Relaxed crystal structures

Nb12Al3C8 (P63/mcm), no spin, relaxed in r2SCAN:
{"group": "P6_3/mcm", "cell": {"a": 5.432, "c": 24.199}, "sites": [["Nb", "4e", 0, 0, 0.1557], ["Nb", "8h", "1/3", "2/3", 0.159], ["Nb", "12k", 0.3494, 0, 0.0547], ["Al", "6g", 0.3249, 0, 0.25], ["C", "4d", "1/3", "2/3", 0], ["C", "12k", 0.3361, 0, 0.6076]]}

Nb2C (Fd-3m), relaxed in r2SCAN:
{"group": "Fd-3m", "origin": 2, "cell": {"a": 8.795}, "sites": [["Nb", "32e", 0.2484, 0.2484, 0.2484], ["C", "16c", 0, 0, 0]]}
